Relaxed point defects in Co3Pt6Nb20Al (Pm)

Each is one defect in a periodic cell, named by the atoms that it adds and removes. Nearby atoms may have rearranged, and its site needn't be the most stable one. Unless it was free, the lattice is the bulk crystal's, which may come from another functional.

One Co vacancy (Al2Co5Nb40Pt12, net moment 5.1 μB), relaxed in r2SCAN:
59
Lattice="0 10.2397 0 0.0937 -5.1198 -9.8281 -9.7666 0 -9.8031" pbc="T T T"
Co -9.671 0 -19.625
Nb -7.968 -3.832 -17.885
Nb -7.947 -1.299 -17.856
Nb -7.947 1.299 -17.856
Nb -7.968 3.832 -17.885
Nb -5.815 0 -15.746
Co -7.352 -2.565 -15.348
Co -7.352 2.565 -15.348
Nb -8.459 0 -15.09
Nb -8.447 5.12 -15.114
Al -4.795 -2.562 -14.734
Al -4.795 2.562 -14.734
Nb -3.764 5.12 -13.697
Nb -9.321 2.558 -13.514
Nb -9.321 7.682 -13.514
Nb -6.606 -1.264 -12.979
Nb -6.606 1.264 -12.979
Nb -6.611 3.852 -12.98
Nb -6.611 6.388 -12.98
Pt -9.111 5.12 -12.359
Pt -9.139 0 -12.323
Pt -4.18 -2.564 -12.162
Pt -4.18 2.564 -12.162
Nb -1.619 -3.834 -11.518
Nb -1.641 -1.292 -11.534
Nb -1.641 1.292 -11.534
Nb -1.619 3.834 -11.518
Nb -4.389 0 -11.012
Nb -4.377 5.12 -11.008
Nb -8.686 2.615 -10.855
Nb -8.686 7.625 -10.855
Pt -7.169 0 -10.424
Pt -7.159 5.12 -10.447
Nb -6.073 2.558 -10.158
Nb -6.073 7.682 -10.158
Nb -3.579 -2.565 -9.437
Nb -3.579 2.565 -9.437
Co -2.443 0 -9.203
Co -2.42 5.12 -9.206
Nb -0.966 -2.479 -8.784
Nb -0.966 2.479 -8.784
Nb -5.156 0 -8.552
Nb -5.17 5.12 -8.545
Pt -5.572 2.555 -7.417
Pt -0.602 5.12 -7.378
Pt -5.572 7.684 -7.417
Pt -0.632 0 -7.327
Nb -3.074 -1.261 -6.734
Nb -3.074 1.261 -6.734
Nb -3.079 3.864 -6.733
Nb -3.079 6.376 -6.733
Nb -0.245 -2.564 -6.162
Nb -0.245 2.564 -6.162
Nb -5.909 0 -5.933
Nb -1.211 0 -4.556
Nb -1.205 5.12 -4.581
Pt -2.293 2.556 -4.268
Pt -2.293 7.683 -4.268
Nb -3.86 5.12 -3.876
